Relaxed structures from a DFT study of an adatom of O on free-standing monolayer 2H-WSe2

They can include metastable forms and reference structures, such as a clean host or a free molecule. Learned potentials proposed many of the starting structures, and made any amorphous part.

A slab (OSe72W36, charge -2), relaxed in r2SCAN+rVV10:
109
Lattice="19.7951 0 0 -9.8975 17.143 0 0 0 19" pbc="T T F"
Se 8.247 16.188 6.837
Se 0.001 1.87 7.02
Se 3.304 1.905 6.991
Se 6.598 1.9 6.995
Se 9.897 1.9 6.995
Se 13.191 1.905 6.991
Se 16.493 1.87 7.02
Se -1.65 4.74 6.996
Se 1.642 4.758 6.991
Se 4.946 4.761 6.995
Se 8.247 4.76 6.995
Se 11.548 4.761 6.995
Se 14.853 4.758 6.991
Se -3.298 7.614 6.997
Se -0.002 7.614 6.997
Se 3.297 7.618 6.995
Se 6.596 7.618 6.995
Se 9.899 7.618 6.995
Se 13.198 7.618 6.995
Se -4.951 10.477 6.997
Se -1.65 10.474 6.995
Se 1.651 10.477 6.998
Se 4.946 10.481 6.993
Se 8.247 10.469 6.992
Se 11.548 10.481 6.992
Se -6.615 13.341 6.996
Se -3.303 13.331 6.997
Se 0.003 13.331 6.997
Se 3.315 13.341 6.996
Se 6.626 13.346 7.02
Se 9.869 13.346 7.02
Se -8.275 16.206 7.021
Se -4.954 16.183 6.992
Se -1.65 16.186 6.995
Se 1.653 16.183 6.992
Se 4.975 16.206 7.021
W 3.321 0.017 8.663
W 13.173 0.017 8.663
W 18.145 2.846 8.664
W 1.677 2.864 8.662
W 4.949 2.855 8.658
W 8.247 2.854 8.658
W 11.546 2.855 8.658
W 14.818 2.864 8.662
W -3.294 5.706 8.66
W -0.006 5.706 8.661
W 3.291 5.712 8.658
W 6.597 5.713 8.658
W 9.898 5.713 8.658
W 13.203 5.712 8.658
W -4.949 8.57 8.659
W -1.65 8.57 8.66
W 1.648 8.57 8.659
W 4.945 8.575 8.659
W 8.247 8.569 8.659
W 11.55 8.575 8.658
W -6.601 11.434 8.661
W -3.299 11.426 8.66
W -0.002 11.426 8.66
W 3.3 11.434 8.661
W 6.603 11.399 8.663
W 9.891 11.399 8.663
W -4.957 14.281 8.661
W -1.65 14.283 8.659
W 1.657 14.281 8.661
W 4.955 14.287 8.665
W 11.539 14.287 8.664
W 8.247 14.435 8.671
W -3.303 17.135 8.658
W 0.002 17.135 8.658
W 6.732 17.064 8.672
W 9.763 17.064 8.672
Se 0.007 1.88 10.317
Se 3.306 1.907 10.329
Se 6.598 1.901 10.322
Se 9.896 1.901 10.322
Se 13.188 1.907 10.329
Se 16.487 1.88 10.317
Se -1.65 4.743 10.329
Se 1.644 4.76 10.33
Se 4.947 4.761 10.322
Se 8.247 4.76 10.32
Se 11.547 4.761 10.322
Se 14.85 4.76 10.33
Se -3.299 7.614 10.323
Se -0.002 7.614 10.323
Se 3.298 7.617 10.322
Se 6.596 7.617 10.322
Se 9.898 7.617 10.322
Se 13.197 7.617 10.321
Se -4.951 10.476 10.323
Se -1.65 10.474 10.324
Se 1.65 10.476 10.323
Se 4.946 10.478 10.33
Se 8.247 10.466 10.33
Se 11.549 10.478 10.33
Se -6.613 13.339 10.329
Se -3.303 13.331 10.323
Se 0.002 13.331 10.323
Se 3.312 13.339 10.329
Se 6.62 13.336 10.319
Se 9.874 13.336 10.319
Se -8.264 16.207 10.317
Se -4.951 16.184 10.33
Se -1.65 16.188 10.321
Se 1.65 16.184 10.33
Se 4.963 16.207 10.317
Se 8.247 16.189 10.479
O 8.247 16.192 12.163

A slab (OSe72W36, charge -2, net moment 2 μB), relaxed in r2SCAN+rVV10:
109
Lattice="19.7951 0 0 -9.8975 17.143 0 0 0 19" pbc="T T F"
Se 0.006 1.932 7.085
Se 3.304 1.904 7.12
Se 6.601 1.903 7.112
Se 9.901 1.903 7.118
Se 13.197 1.902 7.115
Se 16.496 1.925 7.097
Se -1.647 4.765 7.112
Se 1.657 4.768 7.118
Se 4.952 4.761 7.11
Se 8.252 4.762 7.121
Se 11.549 4.76 7.11
Se 14.847 4.767 7.118
Se -3.298 7.62 7.113
Se 0.003 7.62 7.118
Se 3.3 7.619 7.112
Se 6.601 7.618 7.118
Se 9.9 7.618 7.112
Se 13.2 7.618 7.118
Se -4.944 10.472 7.111
Se -1.646 10.476 7.121
Se 1.649 10.473 7.109
Se 4.948 10.471 7.117
Se 8.249 10.474 7.113
Se 11.554 10.471 7.118
Se -6.593 13.329 7.114
Se -3.294 13.331 7.118
Se -0.001 13.33 7.111
Se 3.298 13.33 7.12
Se 6.58 13.317 7.086
Se 9.917 13.32 7.098
Se -8.218 16.178 7.081
Se -4.938 16.189 7.118
Se -1.647 16.186 7.11
Se 1.647 16.188 7.117
Se 4.927 16.178 7.082
Se 8.259 16.197 7.18
W 6.615 0.001 8.776
W 16.41 0.031 8.758
W 0.105 0.054 8.758
W -1.639 2.857 8.77
W 1.637 2.857 8.772
W 4.958 2.861 8.775
W 8.245 2.85 8.776
W 11.554 2.862 8.775
W 14.849 2.856 8.772
W -3.288 5.72 8.776
W -0.005 5.713 8.776
W 3.313 5.72 8.776
W 6.592 5.71 8.776
W 9.912 5.718 8.776
W 13.188 5.712 8.777
W -4.943 8.574 8.777
W -1.653 8.566 8.777
W 1.657 8.576 8.777
W 4.943 8.565 8.776
W 8.256 8.573 8.775
W 11.545 8.563 8.777
W -6.584 11.427 8.776
W -3.305 11.424 8.777
W 0.013 11.431 8.777
W 3.289 11.419 8.775
W 6.6 11.435 8.772
W 9.899 11.426 8.773
W 8.238 14.198 8.759
W -8.242 14.295 8.769
W -4.948 14.279 8.775
W -1.642 14.288 8.777
W 1.641 14.279 8.775
W 4.96 14.292 8.769
W -6.605 17.126 8.772
W -0.008 17.136 8.776
W 3.31 17.133 8.772
Se 8.26 16.198 10.262
Se 0.004 1.917 10.45
Se 3.301 1.902 10.426
Se 6.6 1.903 10.439
Se 9.902 1.903 10.433
Se 13.2 1.9 10.432
Se 16.5 1.91 10.438
Se -1.647 4.758 10.436
Se 1.655 4.763 10.432
Se 4.951 4.759 10.441
Se 8.252 4.762 10.432
Se 11.55 4.759 10.442
Se 14.849 4.763 10.433
Se -3.298 7.618 10.441
Se 0.003 7.618 10.436
Se 3.3 7.619 10.441
Se 6.602 7.619 10.434
Se 9.899 7.618 10.441
Se 13.2 7.618 10.436
Se -4.946 10.473 10.444
Se -1.645 10.476 10.433
Se 1.651 10.474 10.444
Se 4.95 10.475 10.433
Se 8.249 10.477 10.434
Se 11.551 10.474 10.433
Se -6.598 13.333 10.434
Se -3.295 13.332 10.436
Se 0.001 13.331 10.442
Se 3.304 13.333 10.427
Se 6.592 13.328 10.447
Se 9.906 13.33 10.437
Se -4.942 16.19 10.432
Se -1.647 16.187 10.443
Se 1.651 16.189 10.433
Se -8.232 16.183 10.453
Se 4.942 16.183 10.451
O 8.256 16.194 11.919

A slab (OSe72W36, charge -2), relaxed in HSE06:
109
Lattice="19.7233 0 0 -9.8616 17.0809 0 0 0 19" pbc="T T F"
Se -8.155 16.093 7.082
Se 4.869 16.095 7.083
Se -0.005 1.932 7.172
Se 3.29 1.887 7.177
Se 6.574 1.891 7.173
Se 9.862 1.891 7.173
Se 13.146 1.887 7.177
Se 16.44 1.931 7.172
Se 1.652 4.747 7.17
Se 4.929 4.74 7.169
Se 8.218 4.746 7.177
Se 11.507 4.741 7.169
Se 14.785 4.748 7.17
Se -1.643 4.765 7.156
Se -3.29 7.59 7.178
Se 0.004 7.59 7.178
Se 3.29 7.595 7.174
Se 6.575 7.595 7.171
Se 9.861 7.595 7.171
Se 13.147 7.595 7.174
Se -4.928 10.435 7.166
Se -1.643 10.435 7.174
Se 1.642 10.435 7.166
Se 4.928 10.441 7.167
Se 11.509 10.441 7.167
Se 8.218 10.451 7.177
Se -6.567 13.281 7.177
Se -3.282 13.277 7.168
Se -0.004 13.277 7.168
Se 3.281 13.281 7.177
Se 6.561 13.293 7.151
Se 9.876 13.292 7.151
Se -4.919 16.125 7.17
Se -1.643 16.12 7.163
Se 1.633 16.125 7.17
Se 8.22 16.222 7.298
W 0.237 0.025 8.826
W 16.203 0.025 8.827
W 4.934 2.845 8.83
W 8.218 2.842 8.83
W 11.502 2.846 8.83
W -1.644 2.901 8.832
W 1.637 2.86 8.832
W 14.799 2.86 8.832
W -3.283 5.688 8.834
W -0.003 5.688 8.834
W 3.297 5.696 8.833
W 6.566 5.696 8.831
W 9.87 5.696 8.831
W 13.139 5.696 8.833
W -4.934 8.547 8.833
W -1.643 8.541 8.833
W 1.648 8.548 8.833
W 4.935 8.547 8.831
W 8.218 8.545 8.83
W 11.502 8.547 8.832
W -6.567 11.377 8.83
W -3.292 11.383 8.832
W 0.005 11.383 8.832
W 3.28 11.377 8.83
W 6.562 11.405 8.826
W 9.875 11.404 8.826
W -4.915 14.23 8.829
W -1.643 14.228 8.83
W 1.629 14.23 8.829
W 8.219 14.184 8.809
W -8.212 14.26 8.825
W 4.925 14.26 8.825
W -6.589 17.027 8.827
W 3.301 17.029 8.828
W -3.273 17.066 8.83
W -0.013 17.066 8.83
Se 8.22 16.229 10.267
Se -0.006 1.924 10.49
Se 3.291 1.883 10.481
Se 6.574 1.89 10.487
Se 9.862 1.89 10.487
Se 13.145 1.884 10.482
Se 16.442 1.924 10.49
Se 1.652 4.746 10.496
Se 4.93 4.738 10.494
Se 8.218 4.745 10.485
Se 11.506 4.739 10.494
Se 14.784 4.746 10.496
Se -1.643 4.763 10.511
Se -3.291 7.59 10.489
Se 0.004 7.59 10.489
Se 3.291 7.595 10.491
Se 6.576 7.596 10.49
Se 9.86 7.596 10.491
Se 13.146 7.595 10.491
Se -4.93 10.437 10.497
Se -1.643 10.437 10.49
Se 1.643 10.437 10.497
Se 4.932 10.446 10.492
Se 11.505 10.445 10.492
Se 8.218 10.454 10.479
Se -6.572 13.284 10.48
Se -3.283 13.279 10.493
Se -0.003 13.279 10.493
Se 3.285 13.284 10.48
Se 6.577 13.306 10.489
Se 9.86 13.306 10.489
Se -4.921 16.126 10.488
Se -1.643 16.121 10.497
Se 1.634 16.126 10.488
Se -8.158 16.097 10.568
Se 4.873 16.098 10.566
O 8.221 16.166 11.918

A slab (OSe72W36, charge -2), relaxed in HSE06:
109
Lattice="19.7233 0 0 -9.8616 17.0809 0 0 0 19" pbc="T T F"
Se 8.22 16.131 6.842
Se 0 1.861 7.026
Se 3.293 1.901 6.992
Se 6.575 1.895 6.995
Se 9.861 1.895 6.994
Se 13.142 1.902 6.992
Se 16.435 1.86 7.028
Se -1.644 4.723 6.997
Se 1.637 4.74 6.993
Se 4.929 4.746 6.995
Se 8.218 4.745 6.993
Se 11.507 4.747 6.995
Se 14.799 4.741 6.993
Se -3.286 7.587 6.998
Se -0.001 7.587 6.998
Se 3.286 7.592 6.995
Se 6.572 7.592 6.995
Se 9.864 7.593 6.994
Se 13.15 7.592 6.994
Se -4.934 10.442 6.997
Se -1.643 10.438 6.994
Se 1.647 10.442 6.998
Se 4.931 10.446 6.993
Se 8.218 10.432 6.992
Se 11.506 10.446 6.992
Se -6.592 13.295 6.997
Se -3.291 13.286 6.997
Se 0.005 13.286 6.997
Se 3.305 13.296 6.997
Se 6.606 13.303 7.026
Se 9.83 13.302 7.026
Se -4.937 16.128 6.993
Se -1.643 16.13 6.994
Se 1.65 16.128 6.993
Se -8.249 16.15 7.027
Se 4.963 16.152 7.028
W 3.31 0.022 8.661
W 13.125 0.023 8.661
W 4.933 2.848 8.655
W 8.218 2.846 8.653
W 11.502 2.848 8.654
W 18.079 2.84 8.665
W 1.674 2.854 8.661
W 14.761 2.856 8.661
W -3.282 5.687 8.658
W -0.006 5.687 8.658
W 3.281 5.694 8.655
W 6.574 5.694 8.653
W 9.862 5.694 8.653
W 13.156 5.695 8.654
W -4.931 8.54 8.655
W -1.643 8.541 8.656
W 1.644 8.54 8.655
W 4.927 8.546 8.655
W 8.218 8.538 8.654
W 11.509 8.546 8.654
W -6.577 11.395 8.658
W -3.286 11.387 8.656
W -0.001 11.387 8.656
W 3.29 11.396 8.658
W 6.583 11.357 8.661
W 9.854 11.357 8.661
W -4.939 14.232 8.658
W -1.643 14.234 8.655
W 1.652 14.232 8.658
W 4.936 14.237 8.665
W 11.5 14.236 8.664
W 8.218 14.39 8.677
W 6.715 16.999 8.679
W 9.727 17.002 8.677
W -3.29 17.074 8.654
W 0.003 17.074 8.654
Se 0.009 1.877 10.315
Se 3.298 1.903 10.324
Se 6.576 1.896 10.314
Se 9.86 1.896 10.314
Se 13.137 1.904 10.324
Se 16.426 1.876 10.314
Se -1.644 4.73 10.324
Se 1.64 4.744 10.323
Se 4.931 4.747 10.314
Se 8.218 4.745 10.313
Se 11.505 4.747 10.314
Se 14.795 4.745 10.323
Se -3.286 7.589 10.315
Se -0.001 7.589 10.315
Se 3.287 7.592 10.314
Se 6.573 7.591 10.314
Se 9.864 7.591 10.314
Se 13.149 7.592 10.314
Se -4.932 10.44 10.315
Se -1.643 10.438 10.316
Se 1.645 10.441 10.315
Se 4.929 10.441 10.323
Se 8.218 10.426 10.324
Se 11.507 10.441 10.323
Se -6.586 13.292 10.324
Se -3.29 13.285 10.315
Se 0.003 13.285 10.315
Se 3.3 13.292 10.324
Se 6.597 13.287 10.315
Se 9.84 13.287 10.314
Se -8.231 16.15 10.314
Se -4.932 16.129 10.323
Se -1.643 16.131 10.314
Se 1.645 16.129 10.323
Se 4.944 16.151 10.314
Se 8.22 16.13 10.486
O 8.225 16.13 12.158

A slab (OSe72W36), relaxed in r2SCAN+rVV10:
109
Lattice="19.7951 0 0 -9.8975 17.143 0 0 0 19" pbc="T T F"
Se 3.328 1.905 7.827
Se 6.609 1.903 7.82
Se 9.891 1.903 7.824
Se 13.169 1.904 7.834
Se 0.11 1.97 7.796
Se 16.386 1.971 7.8
Se -1.65 4.783 7.806
Se 1.662 4.789 7.83
Se 4.955 4.766 7.824
Se 8.25 4.763 7.822
Se 11.543 4.765 7.829
Se 14.834 4.788 7.836
Se -3.3 7.622 7.835
Se 0 7.623 7.834
Se 3.301 7.628 7.822
Se 6.599 7.619 7.821
Se 9.898 7.618 7.823
Se 13.196 7.627 7.825
Se -4.945 10.476 7.826
Se -1.649 10.476 7.827
Se 1.646 10.478 7.826
Se 4.942 10.47 7.821
Se 8.248 10.47 7.823
Se 11.554 10.469 7.821
Se -6.594 13.33 7.827
Se -3.296 13.332 7.823
Se 0 13.332 7.826
Se 3.296 13.331 7.831
Se 6.582 13.31 7.828
Se 9.914 13.309 7.826
Se 8.248 16.066 7.794
Se -8.231 16.182 7.797
Se -4.944 16.19 7.827
Se -1.647 16.187 7.824
Se 1.647 16.19 7.832
Se 4.932 16.182 7.803
W 6.606 0.001 9.489
W 9.892 0.001 9.492
O 18.146 0.953 9.505
W -1.648 2.941 9.504
W 1.714 2.894 9.496
W 4.971 2.858 9.489
W 8.249 2.858 9.489
W 11.527 2.858 9.495
W 14.784 2.894 9.503
W -3.286 5.717 9.502
W -0.012 5.717 9.499
W 3.311 5.733 9.491
W 6.603 5.717 9.487
W 9.894 5.717 9.49
W 13.186 5.733 9.497
W -4.953 8.577 9.495
W -1.649 8.578 9.496
W 1.654 8.577 9.493
W 4.95 8.571 9.488
W 8.248 8.568 9.487
W 11.546 8.571 9.49
W -6.596 11.422 9.489
W -3.297 11.43 9.492
W -0.001 11.43 9.492
W 3.297 11.423 9.491
W 6.589 11.411 9.489
W 9.908 11.41 9.488
W 8.249 14.214 9.493
W -8.239 14.295 9.49
W -4.943 14.283 9.489
W -1.649 14.284 9.49
W 1.645 14.283 9.493
W 4.941 14.295 9.495
W -9.825 17.103 9.498
W -6.601 17.132 9.491
W 3.304 17.132 9.498
W 6.529 17.103 9.501
Se 3.334 1.904 11.157
Se 6.609 1.903 11.157
Se 9.886 1.903 11.161
Se 13.164 1.904 11.164
Se 0.117 1.97 11.203
Se 16.385 1.969 11.206
Se -1.648 4.787 11.198
Se 1.668 4.791 11.161
Se 4.958 4.766 11.154
Se 8.247 4.764 11.155
Se 11.538 4.767 11.159
Se 14.83 4.791 11.166
Se -3.301 7.627 11.16
Se 0.003 7.627 11.159
Se 3.305 7.629 11.159
Se 6.6 7.619 11.154
Se 9.895 7.619 11.155
Se 13.192 7.631 11.163
Se -4.946 10.48 11.158
Se -1.65 10.48 11.16
Se 1.647 10.479 11.159
Se 4.944 10.468 11.158
Se 8.249 10.468 11.153
Se 11.553 10.47 11.158
Se -6.593 13.329 11.152
Se -3.297 13.333 11.157
Se -0.002 13.333 11.159
Se 3.295 13.329 11.156
Se 6.583 13.305 11.157
Se 9.916 13.306 11.155
Se 8.251 16.058 11.202
Se -8.225 16.178 11.189
Se -4.941 16.189 11.152
Se -1.65 16.187 11.157
Se 1.643 16.189 11.157
Se 4.929 16.178 11.194

A slab (OSe72W36), relaxed in HSE06:
109
Lattice="19.7233 0 0 -9.8616 17.0809 0 0 0 19" pbc="T T F"
Se 3.318 1.898 7.835
Se 6.586 1.896 7.829
Se 9.855 1.896 7.832
Se 13.121 1.898 7.841
Se 0.11 1.964 7.807
Se 16.329 1.962 7.811
Se 4.937 4.749 7.833
Se 8.22 4.746 7.832
Se 11.501 4.748 7.838
Se -1.644 4.769 7.81
Se 1.657 4.773 7.837
Se 14.779 4.772 7.842
Se -3.288 7.596 7.842
Se 0 7.596 7.841
Se 3.289 7.602 7.831
Se 6.575 7.592 7.831
Se 9.862 7.591 7.832
Se 13.148 7.6 7.833
Se -4.926 10.439 7.834
Se -1.643 10.439 7.835
Se 1.64 10.44 7.834
Se 4.923 10.432 7.83
Se 8.218 10.432 7.833
Se 11.513 10.431 7.829
Se -6.569 13.281 7.835
Se -3.284 13.283 7.832
Se 0 13.284 7.834
Se 3.284 13.283 7.839
Se 6.558 13.261 7.835
Se 9.879 13.26 7.833
Se 8.22 16.008 7.805
Se -8.197 16.121 7.803
Se -4.924 16.131 7.836
Se -1.641 16.129 7.833
Se 1.64 16.132 7.84
Se 4.912 16.122 7.808
W 6.582 0.002 9.494
W 9.856 0.002 9.497
O 18.082 0.949 9.502
W 4.953 2.846 9.494
W 8.219 2.848 9.495
W 11.485 2.847 9.499
W -1.642 2.933 9.504
W 1.71 2.886 9.499
W 14.73 2.884 9.504
W -3.275 5.697 9.504
W -0.012 5.696 9.502
W 3.298 5.713 9.496
W 6.579 5.696 9.493
W 9.859 5.696 9.496
W 13.139 5.713 9.501
W -4.935 8.546 9.499
W -1.644 8.547 9.5
W 1.648 8.546 9.497
W 4.932 8.541 9.494
W 8.218 8.537 9.493
W 11.505 8.541 9.496
W -6.572 11.381 9.495
W -3.285 11.389 9.496
W -0.002 11.389 9.497
W 3.285 11.382 9.496
W 6.564 11.37 9.495
W 9.873 11.37 9.494
W -8.208 14.243 9.495
W -4.924 14.231 9.494
W -1.643 14.232 9.496
W 1.638 14.231 9.498
W 4.923 14.244 9.499
W 8.22 14.16 9.496
W -9.785 17.039 9.499
W 6.504 17.038 9.502
W -6.577 17.069 9.495
W 3.292 17.069 9.501
Se 3.322 1.897 11.158
Se 6.585 1.896 11.16
Se 9.851 1.896 11.162
Se 13.117 1.897 11.163
Se 0.114 1.962 11.195
Se 16.329 1.961 11.197
Se 4.939 4.749 11.155
Se 8.218 4.747 11.157
Se 11.497 4.75 11.16
Se -1.643 4.771 11.197
Se 1.662 4.773 11.161
Se 14.777 4.774 11.164
Se -3.289 7.6 11.16
Se 0.002 7.599 11.158
Se 3.292 7.602 11.161
Se 6.576 7.591 11.156
Se 9.86 7.592 11.157
Se 13.144 7.603 11.164
Se -4.928 10.442 11.159
Se -1.644 10.442 11.161
Se 1.641 10.441 11.16
Se 4.925 10.431 11.16
Se 8.218 10.431 11.155
Se 11.512 10.432 11.16
Se -6.569 13.281 11.153
Se -3.285 13.285 11.158
Se -0.002 13.285 11.16
Se 3.283 13.281 11.156
Se 6.56 13.258 11.158
Se 9.88 13.258 11.156
Se 8.222 16.003 11.193
Se -8.193 16.118 11.19
Se -4.923 16.13 11.153
Se -1.644 16.129 11.158
Se 1.637 16.13 11.157
Se 4.911 16.119 11.193

A slab (OSe72W36, charge +1, net moment 1 μB), relaxed in HSE06:
109
Lattice="19.7233 0 0 -9.8616 17.0809 0 0 0 19" pbc="T T F"
Se 0.003 1.92 7.088
Se 3.29 1.902 7.112
Se 6.578 1.898 7.112
Se 9.858 1.898 7.112
Se 13.146 1.902 7.112
Se 16.433 1.92 7.088
Se 4.93 4.746 7.113
Se 8.218 4.748 7.113
Se 11.506 4.746 7.113
Se -1.644 4.753 7.113
Se 1.648 4.751 7.111
Se 14.788 4.751 7.111
Se -3.285 7.593 7.114
Se -0.002 7.594 7.114
Se 3.286 7.595 7.113
Se 6.576 7.589 7.112
Se 9.86 7.59 7.112
Se 13.15 7.595 7.113
Se -4.93 10.437 7.113
Se -1.644 10.441 7.115
Se 1.643 10.437 7.113
Se 4.925 10.431 7.11
Se 8.218 10.438 7.113
Se 11.511 10.431 7.11
Se -6.57 13.284 7.114
Se -3.283 13.283 7.113
Se -0.004 13.283 7.113
Se 3.283 13.284 7.114
Se 6.559 13.267 7.086
Se 9.876 13.267 7.087
Se -8.193 16.124 7.086
Se -4.925 16.131 7.11
Se -1.644 16.133 7.113
Se 1.638 16.131 7.11
Se 4.906 16.124 7.086
Se 8.218 16.134 7.143
W 0.062 0.031 8.749
W 16.374 0.031 8.749
W 8.218 14.17 8.749
W 6.574 0 8.776
W 9.862 0 8.776
W -1.644 2.846 8.767
W 4.935 2.847 8.774
W 11.501 2.847 8.774
W 1.636 2.851 8.77
W 8.218 2.851 8.776
W 14.801 2.851 8.77
W 0.005 5.695 8.775
W 3.288 5.699 8.776
W 6.573 5.692 8.776
W 9.863 5.693 8.776
W 13.148 5.699 8.776
W 16.431 5.695 8.775
W -4.928 8.54 8.777
W -1.644 8.545 8.778
W 1.641 8.54 8.777
W 4.933 8.538 8.776
W 8.218 8.54 8.774
W 11.504 8.537 8.776
W -6.574 11.386 8.775
W -3.289 11.386 8.777
W 0.002 11.386 8.777
W 3.287 11.385 8.775
W 6.564 11.389 8.769
W 9.872 11.389 8.769
W -4.924 14.234 8.774
W -1.644 14.237 8.777
W 1.637 14.234 8.774
W 4.94 14.237 8.765
W 11.497 14.236 8.766
W -6.574 17.077 8.769
W 3.286 17.077 8.769
Se 8.218 16.137 10.277
Se 0 1.9 10.438
Se 3.286 1.899 10.431
Se 6.576 1.898 10.439
Se 9.86 1.898 10.439
Se 13.151 1.899 10.431
Se 16.436 1.9 10.437
Se -1.644 4.744 10.433
Se 1.646 4.744 10.438
Se 4.929 4.744 10.438
Se 8.218 4.747 10.44
Se 11.507 4.744 10.438
Se 14.789 4.744 10.438
Se -3.286 7.591 10.44
Se -0.002 7.591 10.44
Se 3.287 7.594 10.44
Se 6.577 7.591 10.439
Se 9.859 7.591 10.439
Se 13.149 7.594 10.44
Se -4.933 10.438 10.44
Se -1.644 10.441 10.441
Se 1.646 10.438 10.44
Se 4.929 10.436 10.438
Se 8.218 10.443 10.43
Se 11.507 10.436 10.438
Se -6.578 13.289 10.43
Se -3.286 13.285 10.44
Se -0.002 13.285 10.44
Se 3.291 13.29 10.43
Se 6.574 13.281 10.437
Se 9.861 13.281 10.437
Se -8.212 16.13 10.438
Se -4.932 16.132 10.437
Se -1.644 16.134 10.439
Se 1.644 16.132 10.437
Se 4.925 16.13 10.438
O 8.216 16.144 11.914

A slab (OSe72W36, charge -1, net moment 1 μB), relaxed in HSE06:
109
Lattice="19.7233 0 0 -9.8616 17.0809 0 0 0 19" pbc="T T F"
Se 0.005 1.923 7.091
Se 3.29 1.901 7.111
Se 6.576 1.902 7.109
Se 9.861 1.902 7.109
Se 13.147 1.901 7.111
Se 16.432 1.923 7.091
Se 8.218 4.749 7.11
Se -1.643 4.752 7.11
Se 1.647 4.755 7.109
Se 4.932 4.75 7.107
Se 11.505 4.75 7.107
Se 14.79 4.755 7.109
Se -3.287 7.598 7.109
Se 0 7.598 7.109
Se 3.287 7.596 7.11
Se 6.575 7.596 7.107
Se 9.862 7.596 7.107
Se 13.15 7.596 7.11
Se -4.928 10.441 7.107
Se -1.643 10.442 7.112
Se 1.642 10.442 7.107
Se 4.926 10.438 7.107
Se 8.218 10.442 7.11
Se 11.511 10.438 7.107
Se -6.57 13.286 7.111
Se -3.284 13.288 7.109
Se -0.002 13.288 7.109
Se 3.284 13.286 7.112
Se 6.558 13.275 7.086
Se 9.879 13.274 7.086
Se -8.193 16.127 7.086
Se -4.923 16.135 7.107
Se -1.643 16.134 7.108
Se 1.637 16.135 7.107
Se 4.907 16.127 7.086
Se 8.218 16.138 7.16
W 8.219 14.163 8.75
W 0.072 0.037 8.752
W 6.579 0.003 8.768
W 9.858 0.003 8.768
W 16.365 0.037 8.752
W -1.643 2.848 8.762
W 8.218 2.85 8.767
W 1.64 2.855 8.764
W 4.933 2.854 8.766
W 11.504 2.854 8.766
W 14.797 2.855 8.764
W -3.286 5.701 8.767
W 0 5.701 8.767
W 3.292 5.699 8.768
W 6.573 5.699 8.767
W 9.864 5.699 8.767
W 13.145 5.699 8.768
W -4.93 8.547 8.769
W -1.643 8.544 8.769
W 1.644 8.547 8.769
W 4.932 8.542 8.768
W 8.218 8.543 8.766
W 11.505 8.542 8.768
W -6.569 11.387 8.767
W -3.289 11.391 8.769
W 0.003 11.391 8.769
W 3.283 11.387 8.767
W 6.567 11.395 8.763
W 9.87 11.395 8.763
W -8.222 14.241 8.761
W -4.925 14.238 8.767
W -1.643 14.238 8.769
W 1.639 14.238 8.767
W 4.937 14.241 8.761
W -6.571 17.075 8.764
W 3.285 17.075 8.764
Se 8.219 16.137 10.27
Se 0.003 1.909 10.429
Se 3.288 1.9 10.419
Se 6.575 1.902 10.426
Se 9.862 1.902 10.426
Se 13.149 1.9 10.419
Se 16.434 1.91 10.429
Se -1.643 4.746 10.422
Se 4.932 4.749 10.427
Se 8.218 4.749 10.425
Se 11.505 4.749 10.427
Se 1.646 4.751 10.425
Se 14.791 4.751 10.425
Se -3.287 7.597 10.428
Se 0 7.597 10.428
Se 3.288 7.596 10.427
Se 6.576 7.596 10.427
Se 9.861 7.596 10.427
Se 13.149 7.596 10.427
Se -4.93 10.442 10.43
Se -1.643 10.442 10.427
Se 1.644 10.443 10.43
Se 4.929 10.441 10.426
Se 8.219 10.444 10.419
Se 11.508 10.441 10.426
Se -6.576 13.289 10.42
Se -3.286 13.289 10.428
Se -0.001 13.289 10.428
Se 3.289 13.29 10.42
Se 6.57 13.284 10.431
Se 9.867 13.284 10.431
Se -8.205 16.132 10.433
Se -4.927 16.136 10.426
Se -1.643 16.135 10.429
Se 1.641 16.136 10.426
Se 4.919 16.132 10.433
O 8.221 16.127 11.914
